Relaxed structures from a DFT study of the gas-phase oxidative addition Ir(CH2CHCH2)(CO)3 + Si2H6 → Ir(CH2CHCH2)(SiH3)2(CO)3

They can include metastable forms and fragments. Learned potentials proposed many of the starting structures.

A free molecule (6 C, 11 H, 1 Ir, 3 O and 2 Si atoms, singlet), relaxed in ωB97X-D3(BJ):
23
pbc="F F F"
Ir 0.987 0.143 0.084
C -1.149 0.508 0.335
H -1.33 0.728 1.397
H -1.724 -0.403 0.11
C -1.649 1.642 -0.503
H -1.306 2.647 -0.215
C -2.448 1.526 -1.569
H -2.815 0.547 -1.899
H -2.761 2.4 -2.147
C 0.873 0.855 -1.765
O 0.813 1.195 -2.844
C 2.806 -0.524 -0.016
O 3.849 -0.974 -0.053
C 1.267 1.756 1.188
O 1.371 2.652 1.876
Si 0.194 -1.953 -0.811
H -0.657 -1.72 -2.013
H -0.642 -2.697 0.169
H 1.293 -2.869 -1.23
Si 0.783 -1.148 2.121
H -0.636 -1.395 2.479
H 1.467 -2.469 2.022
H 1.411 -0.451 3.284
